Relaxed structures from a DFT study of an adlayer of OH on Hf/N-terminated HfN(100)

They can include metastable forms and reference structures, such as a clean host or a free molecule. Learned potentials proposed many of the starting structures, and made any amorphous part.

A slab (HHf40N40O), relaxed in rev-vdW-DF2 with the first 40 atoms held:
82
Lattice="10.1277 0 0 0 10.1277 0 0 0 22.5" pbc="T T F"
N 0.01 0 6
Hf 5.074 0 6
N 3.048 1.013 6
Hf 8.112 1.013 6
Hf 1.023 2.026 6
N 6.087 2.026 6
Hf 4.061 3.038 6
N 9.125 3.038 6
N 2.035 4.051 6
Hf 7.099 4.051 6
Hf 0.01 5.064 6
N 5.074 5.064 6
Hf 3.048 6.077 6
N 8.112 6.077 6
N 1.023 7.089 6
Hf 6.087 7.089 6
N 4.061 8.102 6
Hf 9.125 8.102 6
Hf 2.035 9.115 6
N 7.099 9.115 6
Hf 0.01 0 8.265
N 5.074 0 8.265
Hf 3.048 1.013 8.265
N 8.112 1.013 8.265
N 1.023 2.026 8.265
Hf 6.087 2.026 8.265
N 4.061 3.038 8.265
Hf 9.125 3.038 8.265
Hf 2.035 4.051 8.265
N 7.099 4.051 8.265
N 0.01 5.064 8.265
Hf 5.074 5.064 8.265
N 3.048 6.077 8.265
Hf 8.112 6.077 8.265
Hf 1.023 7.089 8.265
N 6.087 7.089 8.265
Hf 4.061 8.102 8.265
N 9.125 8.102 8.265
N 2.035 9.115 8.265
Hf 7.099 9.115 8.265
N 3.048 1.013 10.545
Hf 8.112 1.013 10.529
Hf 1.025 2.029 10.529
Hf 4.064 3.037 10.529
Hf 7.112 4.074 10.523
Hf 10.114 5.077 10.525
Hf 3.048 6.077 10.53
Hf 6.111 7.076 10.528
Hf 9.113 8.079 10.523
Hf 2.033 9.117 10.529
Hf 5.072 10.124 10.529
N 6.091 2.034 10.559
N 9.125 3.041 10.556
N 2.027 4.056 10.558
N 5.076 5.064 10.556
N 8.112 6.077 10.602
N 1.02 7.089 10.556
N 4.07 8.097 10.559
N 7.1 9.112 10.556
N 0.005 10.119 10.559
Hf 0.015 0.005 12.706
Hf 3.049 1.013 12.709
Hf 6.082 2.02 12.707
Hf 9.128 3.027 12.706
Hf 2.04 4.047 12.706
Hf 5.061 5.059 12.706
Hf 1.035 7.093 12.707
Hf 4.056 8.107 12.709
Hf 7.096 9.129 12.706
N 7.095 4.045 12.802
N 0.012 5.061 12.81
N 6.085 7.093 12.817
N 9.13 8.108 12.801
N 8.112 1.013 12.854
N 1.023 2.029 12.855
N 4.064 3.038 12.855
N 3.048 6.077 12.854
N 2.032 9.116 12.855
N 5.073 10.125 12.855
Hf 8.113 6.076 13.032
O 8.142 6.063 15.009
H 7.59 6.334 15.752

A slab (H4Hf40N40O4), relaxed in rev-vdW-DF2 with the first 40 atoms held:
88
Lattice="10.1277 0 0 0 10.1277 0 0 0 22.5" pbc="T T F"
N 0.01 0 6
Hf 5.074 0 6
N 3.048 1.013 6
Hf 8.112 1.013 6
Hf 1.023 2.026 6
N 6.087 2.026 6
Hf 4.061 3.038 6
N 9.125 3.038 6
N 2.035 4.051 6
Hf 7.099 4.051 6
Hf 0.01 5.064 6
N 5.074 5.064 6
Hf 3.048 6.077 6
N 8.112 6.077 6
N 1.023 7.089 6
Hf 6.087 7.089 6
N 4.061 8.102 6
Hf 9.125 8.102 6
Hf 2.035 9.115 6
N 7.099 9.115 6
Hf 0.01 0 8.265
N 5.074 0 8.265
Hf 3.048 1.013 8.265
N 8.112 1.013 8.265
N 1.023 2.026 8.265
Hf 6.087 2.026 8.265
N 4.061 3.038 8.265
Hf 9.125 3.038 8.265
Hf 2.035 4.051 8.265
N 7.099 4.051 8.265
N 0.01 5.064 8.265
Hf 5.074 5.064 8.265
N 3.048 6.077 8.265
Hf 8.112 6.077 8.265
Hf 1.023 7.089 8.265
N 6.087 7.089 8.265
Hf 4.061 8.102 8.265
N 9.125 8.102 8.265
N 2.035 9.115 8.265
Hf 7.099 9.115 8.265
Hf 8.115 1.018 10.528
Hf 1.022 2.021 10.529
Hf 4.078 3.063 10.508
Hf 7.092 4.09 10.512
Hf 0.001 5.101 10.511
Hf 3.065 6.102 10.521
Hf 6.075 7.063 10.523
Hf 9.136 8.065 10.51
Hf 2.047 9.076 10.51
Hf 5.061 10.102 10.507
N 3.052 1.009 10.57
N 6.085 2.029 10.571
N 9.121 3.06 10.564
N 2.035 4.063 10.579
N 5.072 5.066 10.603
N 8.108 6.078 10.601
N 1.029 7.088 10.6
N 4.066 8.1 10.605
N 7.102 9.102 10.579
N 0.017 10.106 10.563
Hf 0.005 0.024 12.7
Hf 3.039 1.022 12.701
Hf 6.1 2.011 12.701
Hf 9.134 3.014 12.701
Hf 2.027 4.033 12.703
N 3.04 6.059 12.746
Hf 7.113 9.133 12.703
N 5.078 0.003 12.808
N 4.064 3.031 12.805
N 7.098 4.04 12.777
N 0.015 5.057 12.772
N 6.094 7.11 12.757
N 9.125 8.109 12.77
N 2.037 9.123 12.768
N 8.11 1.011 12.871
N 1.031 2.027 12.872
Hf 5.068 5.044 13.016
Hf 8.119 6.076 13.009
Hf 1.029 7.093 12.997
Hf 4.074 8.117 13.009
O 5.088 5.211 14.983
O 8.095 6.064 14.984
O 1.018 7.109 14.98
O 3.916 7.982 14.981
H 4.727 6.032 15.38
H 3.053 7.807 15.407
H 7.29 5.791 15.467
H 0.256 6.84 15.524

A slab (H4Hf40N40O4), relaxed in rev-vdW-DF2 with the first 40 atoms held:
88
Lattice="10.1277 0 0 0 10.1277 0 0 0 22.5" pbc="T T F"
N 0.01 0 6
Hf 5.074 0 6
N 3.048 1.013 6
Hf 8.112 1.013 6
Hf 1.023 2.026 6
N 6.087 2.026 6
Hf 4.061 3.038 6
N 9.125 3.038 6
N 2.035 4.051 6
Hf 7.099 4.051 6
Hf 0.01 5.064 6
N 5.074 5.064 6
Hf 3.048 6.077 6
N 8.112 6.077 6
N 1.023 7.089 6
Hf 6.087 7.089 6
N 4.061 8.102 6
Hf 9.125 8.102 6
Hf 2.035 9.115 6
N 7.099 9.115 6
Hf 0.01 0 8.265
N 5.074 0 8.265
Hf 3.048 1.013 8.265
N 8.112 1.013 8.265
N 1.023 2.026 8.265
Hf 6.087 2.026 8.265
N 4.061 3.038 8.265
Hf 9.125 3.038 8.265
Hf 2.035 4.051 8.265
N 7.099 4.051 8.265
N 0.01 5.064 8.265
Hf 5.074 5.064 8.265
N 3.048 6.077 8.265
Hf 8.112 6.077 8.265
Hf 1.023 7.089 8.265
N 6.087 7.089 8.265
Hf 4.061 8.102 8.265
N 9.125 8.102 8.265
N 2.035 9.115 8.265
Hf 7.099 9.115 8.265
Hf 8.102 0.995 10.511
Hf 1.023 2.026 10.534
Hf 4.071 3.056 10.511
Hf 7.087 4.094 10.513
Hf 10.12 5.074 10.511
Hf 3.091 6.089 10.513
Hf 6.087 7.09 10.537
Hf 9.082 8.089 10.513
Hf 2.053 9.105 10.511
Hf 5.087 10.085 10.513
N 3.065 1.01 10.565
N 6.087 2.026 10.579
N 9.108 3.041 10.565
N 2.039 4.068 10.565
N 5.077 5.066 10.601
N 8.11 6.08 10.6
N 1.023 7.089 10.579
N 4.064 8.099 10.6
N 7.096 9.113 10.6
N 0.007 10.111 10.565
Hf 0.022 0.021 12.699
Hf 3.028 1.025 12.699
Hf 6.087 2.026 12.701
Hf 9.146 3.026 12.699
Hf 2.024 4.03 12.699
Hf 1.023 7.09 12.701
N 6.087 7.089 12.717
N 5.069 0.013 12.785
N 8.112 1.02 12.806
N 4.061 3.031 12.806
N 7.104 4.038 12.785
N 0.017 5.064 12.806
N 3.035 6.072 12.785
N 9.138 8.107 12.784
N 2.029 9.115 12.806
N 1.023 2.026 12.883
Hf 5.06 5.055 13.01
Hf 8.121 6.063 13.011
Hf 4.052 8.117 13.01
Hf 7.114 9.123 13.011
O 5.167 5.177 14.985
O 7.999 6.171 14.985
O 4.178 8.008 14.985
O 7.005 8.999 14.985
H 6.046 5.353 15.381
H 4.354 7.128 15.38
H 7.819 7.051 15.379
H 6.125 8.82 15.378

A slab (H4Hf40N40O4), relaxed in rev-vdW-DF2 with the first 40 atoms held:
88
Lattice="10.1277 0 0 0 10.1277 0 0 0 22.5" pbc="T T F"
N 0.01 0 6
Hf 5.074 0 6
N 3.048 1.013 6
Hf 8.112 1.013 6
Hf 1.023 2.026 6
N 6.087 2.026 6
Hf 4.061 3.038 6
N 9.125 3.038 6
N 2.035 4.051 6
Hf 7.099 4.051 6
Hf 0.01 5.064 6
N 5.074 5.064 6
Hf 3.048 6.077 6
N 8.112 6.077 6
N 1.023 7.089 6
Hf 6.087 7.089 6
N 4.061 8.102 6
Hf 9.125 8.102 6
Hf 2.035 9.115 6
N 7.099 9.115 6
Hf 0.01 0 8.265
N 5.074 0 8.265
Hf 3.048 1.013 8.265
N 8.112 1.013 8.265
N 1.023 2.026 8.265
Hf 6.087 2.026 8.265
N 4.061 3.038 8.265
Hf 9.125 3.038 8.265
Hf 2.035 4.051 8.265
N 7.099 4.051 8.265
N 0.01 5.064 8.265
Hf 5.074 5.064 8.265
N 3.048 6.077 8.265
Hf 8.112 6.077 8.265
Hf 1.023 7.089 8.265
N 6.087 7.089 8.265
Hf 4.061 8.102 8.265
N 9.125 8.102 8.265
N 2.035 9.115 8.265
Hf 7.099 9.115 8.265
Hf 5.045 0.017 10.508
Hf 8.113 1.009 10.533
Hf 1.068 2.03 10.506
Hf 4.04 3.052 10.524
Hf 7.071 4.064 10.51
Hf 0.047 5.078 10.511
Hf 3.041 6.051 10.52
Hf 6.074 7.066 10.511
Hf 9.148 8.091 10.511
Hf 2.034 9.108 10.521
N 0.02 0.005 10.558
N 3.049 1.012 10.604
N 6.075 2.032 10.561
N 9.134 3.047 10.584
N 2.034 4.049 10.6
N 5.067 5.061 10.599
N 8.122 6.072 10.563
N 1.028 7.09 10.61
N 4.059 8.096 10.573
N 7.091 9.104 10.573
Hf 10.115 0.005 12.696
Hf 6.106 2.014 12.701
Hf 9.111 3.025 12.701
N 3.057 6.089 12.744
Hf 8.111 6.082 12.695
Hf 4.077 8.099 12.698
Hf 7.107 9.129 12.699
N 1.012 2.024 12.766
N 4.066 3.029 12.751
N 7.107 4.05 12.8
N -0.001 5.064 12.781
N 6.093 7.093 12.809
N 9.121 8.101 12.804
N 2.038 9.109 12.785
N 5.074 10.119 12.81
N 8.115 1.014 12.88
Hf 3.051 1.001 13.034
Hf 2.026 4.043 12.976
Hf 5.088 5.062 13.035
Hf 1.02 7.098 13.013
O 2.984 1.133 14.99
O 2.059 4.112 14.977
O 4.96 5.004 14.989
O 1.054 6.999 14.997
H 4.14 4.692 15.42
H 1.687 4.913 15.4
H 2.718 1.926 15.491
H 1.246 7.613 15.719

A slab (H4Hf40N40O4), relaxed in rev-vdW-DF2 with the first 40 atoms held:
88
Lattice="10.1277 0 0 0 10.1277 0 0 0 22.5" pbc="T T F"
N 0.01 0 6
Hf 5.074 0 6
N 3.048 1.013 6
Hf 8.112 1.013 6
Hf 1.023 2.026 6
N 6.087 2.026 6
Hf 4.061 3.038 6
N 9.125 3.038 6
N 2.035 4.051 6
Hf 7.099 4.051 6
Hf 0.01 5.064 6
N 5.074 5.064 6
Hf 3.048 6.077 6
N 8.112 6.077 6
N 1.023 7.089 6
Hf 6.087 7.089 6
N 4.061 8.102 6
Hf 9.125 8.102 6
Hf 2.035 9.115 6
N 7.099 9.115 6
Hf 0.01 0 8.265
N 5.074 0 8.265
Hf 3.048 1.013 8.265
N 8.112 1.013 8.265
N 1.023 2.026 8.265
Hf 6.087 2.026 8.265
N 4.061 3.038 8.265
Hf 9.125 3.038 8.265
Hf 2.035 4.051 8.265
N 7.099 4.051 8.265
N 0.01 5.064 8.265
Hf 5.074 5.064 8.265
N 3.048 6.077 8.265
Hf 8.112 6.077 8.265
Hf 1.023 7.089 8.265
N 6.087 7.089 8.265
Hf 4.061 8.102 8.265
N 9.125 8.102 8.265
N 2.035 9.115 8.265
Hf 7.099 9.115 8.265
Hf 8.114 1.016 10.534
Hf 1.046 2.009 10.512
Hf 4.063 3.033 10.515
Hf 7.086 4.091 10.509
Hf 10.114 5.074 10.511
Hf 3.091 6.088 10.508
Hf 6.079 7.064 10.521
Hf 9.113 8.079 10.51
Hf 2.068 9.129 10.512
Hf 5.037 10.109 10.508
N 3.053 1.016 10.605
N 6.084 2.027 10.576
N 9.125 3.046 10.566
N 2.033 4.058 10.579
N 5.073 5.056 10.605
N 8.107 6.078 10.596
N 1.036 7.095 10.579
N 4.066 8.097 10.598
N 7.086 9.108 10.576
N 0.019 10.113 10.565
Hf 10.12 0.01 12.699
Hf 6.107 2.009 12.7
Hf 9.124 3.023 12.7
Hf 2.023 4.051 12.695
Hf 1.021 7.092 12.698
N 6.095 7.103 12.744
Hf 7.116 9.127 12.702
N 1.022 2.032 12.81
N 4.063 3.032 12.785
N 7.092 4.037 12.778
N 0.019 5.06 12.807
N 3.033 6.072 12.771
N 9.136 8.102 12.808
N 2.027 9.114 12.775
N 5.086 10.123 12.768
N 8.111 1.013 12.88
Hf 3.044 1.017 13.01
Hf 5.068 5.045 13.009
Hf 8.126 6.079 13.029
Hf 4.07 8.095 12.995
O 3.092 0.936 14.996
O 5.049 5.225 14.982
O 8.004 6.034 14.986
O 4.047 8.09 14.979
H 7.178 5.767 15.435
H 4.691 6.029 15.41
H 3.782 8.884 15.479
H 3.157 1.583 15.712

A slab (H6Hf40N40O6), relaxed in rev-vdW-DF2 with the first 40 atoms held:
92
Lattice="10.1277 0 0 0 10.1277 0 0 0 22.5" pbc="T T F"
N 0.01 0 6
Hf 5.074 0 6
N 3.048 1.013 6
Hf 8.112 1.013 6
Hf 1.023 2.026 6
N 6.087 2.026 6
Hf 4.061 3.038 6
N 9.125 3.038 6
N 2.035 4.051 6
Hf 7.099 4.051 6
Hf 0.01 5.064 6
N 5.074 5.064 6
Hf 3.048 6.077 6
N 8.112 6.077 6
N 1.023 7.089 6
Hf 6.087 7.089 6
N 4.061 8.102 6
Hf 9.125 8.102 6
Hf 2.035 9.115 6
N 7.099 9.115 6
Hf 0.01 0 8.265
N 5.074 0 8.265
Hf 3.048 1.013 8.265
N 8.112 1.013 8.265
N 1.023 2.026 8.265
Hf 6.087 2.026 8.265
N 4.061 3.038 8.265
Hf 9.125 3.038 8.265
Hf 2.035 4.051 8.265
N 7.099 4.051 8.265
N 0.01 5.064 8.265
Hf 5.074 5.064 8.265
N 3.048 6.077 8.265
Hf 8.112 6.077 8.265
Hf 1.023 7.089 8.265
N 6.087 7.089 8.265
Hf 4.061 8.102 8.265
N 9.125 8.102 8.265
N 2.035 9.115 8.265
Hf 7.099 9.115 8.265
Hf 8.095 0.988 10.507
Hf 1.04 1.982 10.494
Hf 4.088 3.019 10.511
Hf 7.056 4.04 10.494
Hf 0.011 5.064 10.527
Hf 3.096 6.086 10.495
Hf 6.064 7.103 10.511
Hf 9.111 8.144 10.495
Hf 2.055 9.139 10.508
Hf 5.075 10.124 10.528
N 3.056 1.014 10.613
N 6.089 2.018 10.61
N 9.118 3.024 10.586
N 2.051 4.041 10.587
N 5.075 5.063 10.609
N 8.099 6.084 10.585
N 1.033 7.102 10.587
N 4.06 8.107 10.609
N 7.093 9.113 10.612
N 0.01 10.126 10.601
N 8.126 1.03 12.729
N 1.021 2.032 12.748
Hf 9.14 3.059 12.695
Hf 2.015 4.064 12.699
N 3.041 6.072 12.75
Hf 8.137 6.058 12.697
Hf 1.009 7.067 12.697
N 2.024 9.101 12.728
N 4.059 3.038 12.764
N 7.108 4.054 12.76
N 6.101 7.085 12.754
N 9.125 8.093 12.767
N 5.071 10.122 12.755
N 0.015 5.061 12.892
Hf 0.018 0.004 12.991
Hf 3.055 1.028 13.028
Hf 6.115 2.021 13.005
Hf 5.078 5.056 13.019
Hf 4.04 8.092 13.012
Hf 7.106 9.093 13.018
O 0.002 0.016 14.969
O 2.836 0.929 14.973
O 6.14 2.023 14.97
O 5.03 5.16 14.975
O 3.942 8.063 14.973
O 7.18 9.303 14.97
H 1.994 0.705 15.417
H 6.771 10.056 15.439
H 4.781 5.948 15.493
H 3.783 8.843 15.532
H 9.321 9.885 15.452
H 5.713 2.635 15.593

A slab (H6Hf40N40O6), relaxed in rev-vdW-DF2 with the first 40 atoms held:
92
Lattice="10.1277 0 0 0 10.1277 0 0 0 22.5" pbc="T T F"
N 0.01 0 6
Hf 5.074 0 6
N 3.048 1.013 6
Hf 8.112 1.013 6
Hf 1.023 2.026 6
N 6.087 2.026 6
Hf 4.061 3.038 6
N 9.125 3.038 6
N 2.035 4.051 6
Hf 7.099 4.051 6
Hf 0.01 5.064 6
N 5.074 5.064 6
Hf 3.048 6.077 6
N 8.112 6.077 6
N 1.023 7.089 6
Hf 6.087 7.089 6
N 4.061 8.102 6
Hf 9.125 8.102 6
Hf 2.035 9.115 6
N 7.099 9.115 6
Hf 0.01 0 8.265
N 5.074 0 8.265
Hf 3.048 1.013 8.265
N 8.112 1.013 8.265
N 1.023 2.026 8.265
Hf 6.087 2.026 8.265
N 4.061 3.038 8.265
Hf 9.125 3.038 8.265
Hf 2.035 4.051 8.265
N 7.099 4.051 8.265
N 0.01 5.064 8.265
Hf 5.074 5.064 8.265
N 3.048 6.077 8.265
Hf 8.112 6.077 8.265
Hf 1.023 7.089 8.265
N 6.087 7.089 8.265
Hf 4.061 8.102 8.265
N 9.125 8.102 8.265
N 2.035 9.115 8.265
Hf 7.099 9.115 8.265
Hf 5.121 0.018 10.494
Hf 8.108 0.979 10.506
Hf 1.024 2.023 10.498
Hf 4.069 3.069 10.505
Hf 7.057 4.029 10.496
Hf 0.057 5.082 10.494
Hf 3.044 6.043 10.506
Hf 6.088 7.087 10.498
Hf 9.133 8.133 10.505
Hf 1.993 9.093 10.496
N 0.011 0.004 10.609
N 3.057 1.006 10.601
N 6.088 2.025 10.605
N 9.12 3.042 10.602
N 2.037 4.043 10.611
N 5.075 5.068 10.609
N 8.121 6.07 10.601
N 1.024 7.089 10.605
N 4.056 8.106 10.602
N 7.101 9.107 10.611
Hf 3.053 1.008 12.697
N 8.124 1.031 12.735
N 4.048 3.017 12.746
Hf 9.128 3.038 12.699
N 3.06 6.095 12.735
Hf 8.117 6.072 12.697
Hf 4.064 8.102 12.699
N 9.112 8.081 12.747
N 1.029 2.023 12.779
N 7.118 4.055 12.78
N 10.125 5.057 12.765
N 6.093 7.087 12.779
N 2.054 9.119 12.78
N 5.061 10.121 12.765
Hf 0.022 0.009 13.012
Hf 6.091 2.019 12.996
Hf 2.035 4.037 13.007
Hf 5.086 5.073 13.011
Hf 1.027 7.082 12.997
Hf 7.099 9.101 13.008
O 6.076 2.011 14.972
O 2.038 4.252 14.967
O 4.959 4.958 14.969
O 1.013 7.07 14.972
O 7.1 9.314 14.967
O 10.021 10.024 14.969
H 4.099 4.773 15.399
H 1.655 5.027 15.424
H 9.163 9.839 15.401
H 6.714 10.086 15.426
H 5.831 2.789 15.505
H 0.771 7.847 15.509

A slab (H6Hf40N40O6), relaxed in rev-vdW-DF2 with the first 40 atoms held:
92
Lattice="10.1277 0 0 0 10.1277 0 0 0 22.5" pbc="T T F"
N 0.01 0 6
Hf 5.074 0 6
N 3.048 1.013 6
Hf 8.112 1.013 6
Hf 1.023 2.026 6
N 6.087 2.026 6
Hf 4.061 3.038 6
N 9.125 3.038 6
N 2.035 4.051 6
Hf 7.099 4.051 6
Hf 0.01 5.064 6
N 5.074 5.064 6
Hf 3.048 6.077 6
N 8.112 6.077 6
N 1.023 7.089 6
Hf 6.087 7.089 6
N 4.061 8.102 6
Hf 9.125 8.102 6
Hf 2.035 9.115 6
N 7.099 9.115 6
Hf 0.01 0 8.265
N 5.074 0 8.265
Hf 3.048 1.013 8.265
N 8.112 1.013 8.265
N 1.023 2.026 8.265
Hf 6.087 2.026 8.265
N 4.061 3.038 8.265
Hf 9.125 3.038 8.265
Hf 2.035 4.051 8.265
N 7.099 4.051 8.265
N 0.01 5.064 8.265
Hf 5.074 5.064 8.265
N 3.048 6.077 8.265
Hf 8.112 6.077 8.265
Hf 1.023 7.089 8.265
N 6.087 7.089 8.265
Hf 4.061 8.102 8.265
N 9.125 8.102 8.265
N 2.035 9.115 8.265
Hf 7.099 9.115 8.265
Hf 8.069 1.001 10.494
Hf 1.024 2.026 10.527
Hf 4.108 3.047 10.495
Hf 7.077 4.065 10.511
Hf 10.124 5.105 10.495
Hf 3.068 6.101 10.508
Hf 6.088 7.085 10.528
Hf 9.108 8.077 10.507
Hf 2.053 9.071 10.494
Hf 5.101 10.109 10.511
N 3.063 1.002 10.588
N 6.088 2.024 10.608
N 9.113 3.046 10.585
N 2.046 4.064 10.588
N 5.073 5.069 10.609
N 8.106 6.074 10.613
N 1.023 7.088 10.601
N 4.069 8.103 10.614
N 7.102 9.107 10.61
N 0.003 10.114 10.586
Hf 0.025 0.02 12.695
Hf 3.028 1.025 12.699
Hf 9.149 3.02 12.697
Hf 2.022 4.029 12.697
N 3.037 6.063 12.728
N 9.139 8.12 12.729
N 2.034 9.121 12.748
N 5.072 0 12.764
N 8.121 1.015 12.759
N 4.054 3.033 12.751
N 7.114 4.047 12.754
N 0.01 5.055 12.767
N 6.084 7.084 12.755
N 1.027 2.023 12.891
Hf 6.091 2.017 13.018
Hf 5.053 5.053 13.012
Hf 8.119 6.055 13.017
Hf 1.031 7.094 12.992
Hf 4.068 8.117 13.028
Hf 7.128 9.11 13.005
O 6.047 2.12 14.974
O 4.96 5.022 14.974
O 8.19 6.267 14.968
O 1.018 7.105 14.969
O 3.847 8.018 14.972
O 7.155 9.111 14.971
H 7.778 7.021 15.434
H 3.003 7.792 15.413
H 5.797 2.908 15.491
H 4.806 5.801 15.537
H 0.214 6.845 15.459
H 6.735 9.729 15.592

A slab (H6Hf40N40O6), relaxed in rev-vdW-DF2 with the first 40 atoms held:
92
Lattice="10.1277 0 0 0 10.1277 0 0 0 22.5" pbc="T T F"
N 0.01 0 6
Hf 5.074 0 6
N 3.048 1.013 6
Hf 8.112 1.013 6
Hf 1.023 2.026 6
N 6.087 2.026 6
Hf 4.061 3.038 6
N 9.125 3.038 6
N 2.035 4.051 6
Hf 7.099 4.051 6
Hf 0.01 5.064 6
N 5.074 5.064 6
Hf 3.048 6.077 6
N 8.112 6.077 6
N 1.023 7.089 6
Hf 6.087 7.089 6
N 4.061 8.102 6
Hf 9.125 8.102 6
Hf 2.035 9.115 6
N 7.099 9.115 6
Hf 0.01 0 8.265
N 5.074 0 8.265
Hf 3.048 1.013 8.265
N 8.112 1.013 8.265
N 1.023 2.026 8.265
Hf 6.087 2.026 8.265
N 4.061 3.038 8.265
Hf 9.125 3.038 8.265
Hf 2.035 4.051 8.265
N 7.099 4.051 8.265
N 0.01 5.064 8.265
Hf 5.074 5.064 8.265
N 3.048 6.077 8.265
Hf 8.112 6.077 8.265
Hf 1.023 7.089 8.265
N 6.087 7.089 8.265
Hf 4.061 8.102 8.265
N 9.125 8.102 8.265
N 2.035 9.115 8.265
Hf 7.099 9.115 8.265
Hf 8.108 1.017 10.526
Hf 0.976 2.004 10.498
Hf 4.102 3.05 10.496
Hf 7.09 4.019 10.505
Hf 0.001 5.037 10.497
Hf 3.088 6.093 10.494
Hf 6.057 7.094 10.505
Hf 9.111 8.152 10.493
Hf 2.039 9.111 10.501
Hf 5.105 10.109 10.505
N 0.009 0.001 10.61
N 3.051 1.017 10.604
N 6.086 2.018 10.613
N 9.117 3.034 10.608
N 2.045 4.044 10.593
N 5.08 5.061 10.603
N 8.108 6.083 10.6
N 1.018 7.084 10.592
N 4.063 8.109 10.61
N 7.1 9.112 10.606
Hf 3.045 1.013 12.702
N 8.093 1.004 12.736
Hf 2.034 4.056 12.693
N 7.11 4.069 12.732
Hf 8.122 6.073 12.698
Hf 1.02 7.082 12.693
N 6.105 7.072 12.733
N 5.064 0.007 12.757
N 1.039 2.034 12.775
N 4.043 3.031 12.759
N 0.018 5.07 12.808
N 3.036 6.074 12.773
N 9.136 8.088 12.771
N 2.035 9.111 12.777
Hf 6.084 2.013 13.017
Hf 9.136 3.05 13.006
Hf 5.081 5.059 12.991
Hf 4.047 8.101 13.015
Hf 7.097 9.096 13.002
Hf 0.015 10.114 13.019
O 10.056 0.124 14.974
O 6.071 2.274 14.968
O 9.007 2.94 14.973
O 5.065 5.054 14.969
O 4.25 8.103 14.966
O 7.1 9.04 14.968
H 9.865 0.978 15.411
H 8.136 2.765 15.387
H 5.696 3.069 15.399
H 5.024 8.476 15.433
H 4.827 5.836 15.499
H 7.812 9.375 15.54

A slab (H8Hf40N40O8), relaxed in rev-vdW-DF2 with the first 40 atoms held:
96
Lattice="10.1277 0 0 0 10.1277 0 0 0 22.5" pbc="T T F"
N 0.01 0 6
Hf 5.074 0 6
N 3.048 1.013 6
Hf 8.112 1.013 6
Hf 1.023 2.026 6
N 6.087 2.026 6
Hf 4.061 3.038 6
N 9.125 3.038 6
N 2.035 4.051 6
Hf 7.099 4.051 6
Hf 0.01 5.064 6
N 5.074 5.064 6
Hf 3.048 6.077 6
N 8.112 6.077 6
N 1.023 7.089 6
Hf 6.087 7.089 6
N 4.061 8.102 6
Hf 9.125 8.102 6
Hf 2.035 9.115 6
N 7.099 9.115 6
Hf 0.01 0 8.265
N 5.074 0 8.265
Hf 3.048 1.013 8.265
N 8.112 1.013 8.265
N 1.023 2.026 8.265
Hf 6.087 2.026 8.265
N 4.061 3.038 8.265
Hf 9.125 3.038 8.265
Hf 2.035 4.051 8.265
N 7.099 4.051 8.265
N 0.01 5.064 8.265
Hf 5.074 5.064 8.265
N 3.048 6.077 8.265
Hf 8.112 6.077 8.265
Hf 1.023 7.089 8.265
N 6.087 7.089 8.265
Hf 4.061 8.102 8.265
N 9.125 8.102 8.265
N 2.035 9.115 8.265
Hf 7.099 9.115 8.265
Hf 8.114 1.011 10.513
Hf 0.989 2.035 10.493
Hf 4.073 3.071 10.493
Hf 7.095 4.013 10.495
Hf 0.05 5.054 10.495
Hf 3.051 6.075 10.513
Hf 6.053 7.099 10.493
Hf 9.137 8.135 10.493
Hf 2.031 9.076 10.495
Hf 5.114 10.118 10.495
N 0.016 0.002 10.61
N 3.051 1.012 10.627
N 6.085 2.024 10.617
N 9.125 3.041 10.614
N 2.039 4.046 10.614
N 5.08 5.065 10.611
N 8.115 6.076 10.627
N 1.021 7.087 10.618
N 4.061 8.104 10.614
N 7.103 9.109 10.614
N 5.065 0.009 12.746
Hf 3.049 1.012 12.705
N 8.116 1.006 12.74
N 1.033 2.013 12.724
N 4.057 3.024 12.736
N 7.117 4.069 12.72
N 0 5.073 12.745
N 3.052 6.07 12.741
Hf 8.112 6.076 12.705
N 6.097 7.077 12.726
N 9.121 8.089 12.737
N 2.053 9.132 12.719
Hf 0.028 -0.001 12.994
Hf 6.089 2.014 13.013
Hf 9.135 3.046 13.008
Hf 2.051 4.04 13.018
Hf 5.09 5.062 12.994
Hf 1.024 7.077 13.014
Hf 4.071 8.11 13.008
Hf 7.116 9.105 13.018
O 1.881 3.96 14.94
O 6.955 9.03 14.941
O 0.096 0.001 14.957
O 6.056 2.276 14.955
O 9.008 2.995 14.972
O 5.156 5.05 14.959
O 0.985 7.338 14.957
O 3.937 8.064 14.971
H 8.156 2.796 15.412
H 5.676 3.073 15.381
H 3.086 7.859 15.408
H 0.601 8.13 15.388
H 9.854 0.67 15.559
H 1.166 3.868 15.589
H 4.78 5.704 15.572
H 6.247 8.949 15.6
